Relaxed surfaces of ThSiS4 (I41/a)

Miller indices refer to the conventional cell with roughly a = 6.1 Å, c = 13.5 Å. A slab's termination, or an adsorbate's site, needn't be the most stable one. Unless it was free, the lattice is the bulk crystal's, which may come from another functional.

A (110) slab (24 S, 6 Si and 6 Th atoms), relaxed in PBEsol:
36
Lattice="8.0853 0 0 -3.4928 7.2919 0 0 0 27.1686" pbc="T T F"
S 0.304 5.662 7.452
S 3.646 4.867 7.906
S 6.303 2.81 8.326
S 0.748 0.563 8.426
Th 2.612 7.173 8.493
Si -0.313 4.3 8.85
S 3.84 0.871 9.83
S 1.28 3.465 10.043
Si 1.848 0.139 10.098
Th 4.144 3.656 10.155
S -1.47 5.226 10.526
S 3.382 6.324 10.898
S 1.225 0.884 12.033
S 5.99 2.115 12.004
Si 6.046 0.06 12.595
Th 0.265 3.568 12.608
S 3.123 3.832 12.847
S 0.66 6.374 12.938
S -1.857 4.564 14.231
S 3.766 7.106 14.321
Th 2.031 0.078 14.561
Si 4.336 3.586 14.574
S 1.072 2.762 15.135
S 4.391 1.531 15.165
S 3.507 4.614 16.271
S 0.274 5.712 16.643
Th 2.745 7.282 17.014
S 1.017 0.181 17.125
Si 0.448 3.507 17.071
S 6.541 2.775 17.338
Si -0.883 6.638 18.319
S 1.548 3.083 18.742
Th 4.277 3.764 18.676
S 4.078 0.836 18.842
S 3.243 6.071 19.262
S -1.501 5.276 19.717

A (112) slab (24 S, 6 Si and 6 Th atoms), relaxed in PBEsol:
36
Lattice="8.0853 0 0 0 8.6176 0 0 0 25.9826" pbc="T T F"
S 6.036 8.28 7.895
S 3.187 5.044 8.306
S 5.924 3.067 8.476
S 2.686 1.503 8.793
Si 3.949 3.283 9.141
Th 7.689 1.17 9.321
S 0.961 7.213 9.333
Th 3.957 7.556 9.3
S 0.652 3.713 10.283
Si 8.061 5.725 10.436
S 5.957 5.83 10.388
S 5.488 0.755 10.937
S 3.923 3.569 11.396
S 0.731 0.756 11.966
S 3.395 7.176 12.058
S 0.314 5.871 12.609
Th 1.677 3.257 12.905
Si 1.541 7.69 12.947
Si 5.444 0.928 13.036
Th 5.309 5.361 13.078
S 6.671 2.746 13.373
S 3.591 1.441 13.925
S 6.254 7.862 14.017
S 3.063 5.049 14.587
S 1.498 7.863 15.045
Si 7.01 2.893 15.547
S 1.029 2.788 15.594
S 6.333 4.905 15.699
S 6.025 1.405 16.65
Th 3.028 1.061 16.682
Th 7.382 7.448 16.661
Si 3.037 5.334 16.841
S 4.3 7.114 17.19
S 1.061 5.55 17.506
S 3.798 3.573 17.676
S 0.95 0.338 18.088
